Relaxed surfaces of MnSnB2O6 (R-3)

Miller indices refer to the conventional cell with roughly a = 4.8 Å, c = 15.4 Å. A slab's termination, or an adsorbate's site, needn't be the most stable one. Unless it was free, the lattice is the bulk crystal's, which may come from another functional.

A (01-12) slab (4 B, 2 Mn, 12 O and 2 Sn atoms), relaxed in r2SCAN:
20
Lattice="4.7763 0 0 -0.0001 5.8021 0 0 0 21.4884" pbc="T T F"
O 1.189 4.966 7.326
B 4.676 4.927 7.716
O 3.837 0.237 7.928
O 4.037 3.736 8.099
Mn 4.686 1.89 8.929
Sn 2.431 4.778 8.876
O 1.719 2.93 9.558
O 0.893 5.766 9.84
B 2.301 2.374 10.688
O 3.491 5.212 10.681
O 3.679 2.358 10.798
B 0.092 5.196 10.791
O 1.501 1.803 11.639
O 0.674 4.64 11.921
Sn 4.739 2.791 12.603
Mn 2.484 5.679 12.55
O 3.133 3.833 13.381
O 3.334 1.53 13.551
B 2.494 2.642 13.763
O 1.205 2.603 14.152

A (01-12) slab with OH added as an adsorbate (8 B, 1 H, 4 Mn, 25 O and 4 Sn atoms, net moment 1 μB), relaxed in r2SCAN with the first 24 atoms held:
42
Lattice="4.7763 5.8021 0 -4.7764 5.8021 0 0 0 21.4884" pbc="T T F"
O -3.587 4.966 6.076
O 1.189 4.966 6.076
B -0.1 4.927 6.466
B -0.1 10.729 6.466
O -0.94 6.039 6.678
O 3.837 6.039 6.678
O -0.74 3.736 6.849
O -0.74 9.539 6.849
Sn -2.346 4.778 7.626
Sn 2.431 4.778 7.626
Mn -0.091 1.89 7.679
Mn -0.091 7.692 7.679
O 1.719 2.93 8.308
O 1.719 8.732 8.308
O -3.884 5.766 8.59
O 0.893 5.766 8.59
O -1.286 5.212 9.431
O 3.491 5.212 9.431
B -2.475 8.176 9.438
B 2.301 8.176 9.438
O -1.097 2.358 9.548
B 0.092 5.196 9.541
O -1.097 8.16 9.548
B 0.092 10.998 9.541
O -3.227 7.559 10.448
O 1.5 7.61 10.39
O 0.724 4.593 10.603
O 0.682 10.48 10.686
Mn -2.364 5.717 11.196
Mn 2.478 5.734 11.259
Sn -0.033 2.857 11.368
Sn -0.17 8.43 11.383
O -1.05 6.673 11.912
O -1.746 3.937 11.991
O 3.112 3.843 12.116
O 3.304 7.456 12.301
B 2.42 8.553 12.443
O 1.144 8.489 12.886
O 1.037 2.982 13.015
B 2.354 3.248 13.165
O -1.829 8.76 14.351
H -0.894 8.98 14.397

A (01-12) slab with OH added as an adsorbate (8 B, 1 H, 4 Mn, 25 O and 4 Sn atoms, net moment 1 μB), relaxed in r2SCAN with the first 24 atoms held:
42
Lattice="4.7763 5.8021 0 -4.7764 5.8021 0 0 0 21.4884" pbc="T T F"
O -3.587 4.966 6.076
O 1.189 4.966 6.076
B -0.1 4.927 6.466
B -0.1 10.729 6.466
O -0.94 6.039 6.678
O 3.837 6.039 6.678
O -0.74 3.736 6.849
O -0.74 9.539 6.849
Sn -2.346 4.778 7.626
Sn 2.431 4.778 7.626
Mn -0.091 1.89 7.679
Mn -0.091 7.692 7.679
O 1.719 2.93 8.308
O 1.719 8.732 8.308
O -3.884 5.766 8.59
O 0.893 5.766 8.59
O -1.286 5.212 9.431
O 3.491 5.212 9.431
B -2.475 8.176 9.438
B 2.301 8.176 9.438
O -1.097 2.358 9.548
B 0.092 5.196 9.541
O -1.097 8.16 9.548
B 0.092 10.998 9.541
O -3.279 7.605 10.391
O 1.515 7.575 10.381
O 0.72 10.361 10.586
O 0.685 4.638 10.669
Sn -0.034 2.796 11.331
Mn 2.503 5.686 11.302
Sn -0.013 8.578 11.329
Mn -2.415 5.654 11.462
O -1.658 3.82 12.084
O -1.605 9.633 12.113
O -1.458 7.321 12.241
O 3.364 7.338 12.311
B 2.495 8.428 12.503
B -2.264 8.466 12.481
O -3.511 5.734 12.84
O 1.229 2.661 12.905
O 1.21 8.343 12.885
H -3.56 6.633 13.22

A (01-12) slab with OH added as an adsorbate (8 B, 1 H, 4 Mn, 25 O and 4 Sn atoms, net moment 1 μB), relaxed in r2SCAN with the first 24 atoms held:
42
Lattice="4.7763 5.8021 0 -4.7764 5.8021 0 0 0 21.4884" pbc="T T F"
O -3.587 4.966 6.076
O 1.189 4.966 6.076
B -0.1 4.927 6.466
B -0.1 10.729 6.466
O -0.94 6.039 6.678
O 3.837 6.039 6.678
O -0.74 3.736 6.849
O -0.74 9.539 6.849
Sn -2.346 4.778 7.626
Sn 2.431 4.778 7.626
Mn -0.091 1.89 7.679
Mn -0.091 7.692 7.679
O 1.719 2.93 8.308
O 1.719 8.732 8.308
O -3.884 5.766 8.59
O 0.893 5.766 8.59
O -1.286 5.212 9.431
O 3.491 5.212 9.431
B -2.475 8.176 9.438
B 2.301 8.176 9.438
O -1.097 2.358 9.548
B 0.092 5.196 9.541
O -1.097 8.16 9.548
B 0.092 10.998 9.541
O -3.263 7.59 10.387
O 1.558 7.599 10.455
O 0.664 4.588 10.643
O 0.736 10.358 10.562
Mn 2.43 5.617 11.229
Mn -2.285 5.751 11.311
Sn -0.004 8.602 11.341
Sn -0.098 2.723 11.368
O 3.144 3.842 12.092
O -1.561 3.943 12.092
O 3.891 6.78 12.062
O -1.408 7.355 12.254
B -2.28 8.473 12.475
H -0.239 0.551 12.652
B -2.784 4.002 12.777
O 1.217 2.648 12.882
O -3.142 5.344 12.873
O 1.155 8.777 12.979

A (01-12) slab (8 B, 4 Mn, 24 O and 4 Sn atoms), relaxed in r2SCAN with the first 24 atoms held:
40
Lattice="4.7763 5.8021 0 -4.7764 5.8021 0 0 0 21.4884" pbc="T T F"
O -3.587 4.966 6.076
O 1.189 4.966 6.076
B -0.1 4.927 6.466
B -0.1 10.729 6.466
O -0.94 6.039 6.678
O 3.837 6.039 6.678
O -0.74 3.736 6.849
O -0.74 9.539 6.849
Sn -2.346 4.778 7.626
Sn 2.431 4.778 7.626
Mn -0.091 1.89 7.679
Mn -0.091 7.692 7.679
O 1.719 2.93 8.308
O 1.719 8.732 8.308
O -3.884 5.766 8.59
O 0.893 5.766 8.59
O -1.286 5.212 9.431
O 3.491 5.212 9.431
B -2.475 8.176 9.438
B 2.301 8.176 9.438
O -1.097 2.358 9.548
B 0.092 5.196 9.541
O -1.097 8.16 9.548
B 0.092 10.998 9.541
O -3.276 7.606 10.39
O 1.501 7.606 10.389
O 0.674 4.641 10.671
O 0.674 10.442 10.671
Mn -2.292 5.678 11.3
Mn 2.485 5.678 11.301
Sn -0.037 2.791 11.353
Sn -0.038 8.593 11.352
O -1.643 3.832 12.13
O 3.132 3.832 12.131
O -1.443 7.331 12.3
O 3.333 7.331 12.301
B -2.283 8.443 12.513
B 2.493 8.444 12.512
O 1.205 2.602 12.903
O 1.204 8.405 12.902

A (01-12) slab (8 B, 4 Mn, 24 O and 4 Sn atoms), relaxed in HSE06+D4 with the first 24 atoms held:
40
Lattice="4.7763 5.8021 0 -4.7764 5.8021 0 0 0 21.4884" pbc="T T F"
O -3.587 4.966 6.076
O 1.189 4.966 6.076
B -0.1 4.927 6.466
B -0.1 10.729 6.466
O -0.94 6.039 6.678
O 3.837 6.039 6.678
O -0.74 3.736 6.849
O -0.74 9.539 6.849
Sn -2.346 4.778 7.626
Sn 2.431 4.778 7.626
Mn -0.091 1.89 7.679
Mn -0.091 7.692 7.679
O 1.719 2.93 8.308
O 1.719 8.732 8.308
O -3.884 5.766 8.59
O 0.893 5.766 8.59
O -1.286 5.212 9.431
O 3.491 5.212 9.431
B -2.475 8.176 9.438
B 2.301 8.176 9.438
O -1.097 2.358 9.548
B 0.092 5.196 9.541
O -1.097 8.16 9.548
B 0.092 10.998 9.541
O -3.28 7.611 10.38
O 1.497 7.611 10.38
O 0.667 4.636 10.663
O 0.667 10.438 10.663
Sn -0.038 2.791 11.336
Mn -2.295 5.674 11.287
Mn 2.481 5.674 11.287
Sn -0.039 8.594 11.336
O -1.639 3.826 12.109
O 3.137 3.826 12.109
O -1.44 7.336 12.275
O 3.337 7.336 12.275
B -2.28 8.442 12.484
B 2.497 8.442 12.484
O 1.209 2.604 12.873
O 1.209 8.406 12.873

A (01-12) slab with OH added as an adsorbate (8 B, 1 H, 4 Mn, 25 O and 4 Sn atoms, net moment 1 μB), relaxed in HSE06+D4 with the first 24 atoms held:
42
Lattice="4.7763 5.8021 0 -4.7764 5.8021 0 0 0 21.4884" pbc="T T F"
O -3.587 4.966 6.076
O 1.189 4.966 6.076
B -0.1 4.927 6.466
B -0.1 10.729 6.466
O -0.94 6.039 6.678
O 3.837 6.039 6.678
O -0.74 3.736 6.849
O -0.74 9.539 6.849
Sn -2.346 4.778 7.626
Sn 2.431 4.778 7.626
Mn -0.091 1.89 7.679
Mn -0.091 7.692 7.679
O 1.719 2.93 8.308
O 1.719 8.732 8.308
O -3.884 5.766 8.59
O 0.893 5.766 8.59
O -1.286 5.212 9.431
O 3.491 5.212 9.431
B -2.475 8.176 9.438
B 2.301 8.176 9.438
O -1.097 2.358 9.548
B 0.092 5.196 9.541
O -1.097 8.16 9.548
B 0.092 10.998 9.541
O -3.23 7.563 10.437
O 1.497 7.615 10.381
O 0.717 4.587 10.595
O 0.683 10.493 10.682
Mn -2.367 5.712 11.173
Mn 2.483 5.723 11.248
Sn -0.04 2.855 11.348
Sn -0.175 8.406 11.372
O -1.061 6.664 11.888
O -1.749 3.927 11.964
O 3.122 3.817 12.103
O 3.306 7.457 12.275
B 2.42 8.547 12.41
O 1.145 8.481 12.855
O 1.04 2.968 12.979
B 2.354 3.228 13.139
O -1.844 8.741 14.331
H -0.912 8.962 14.388
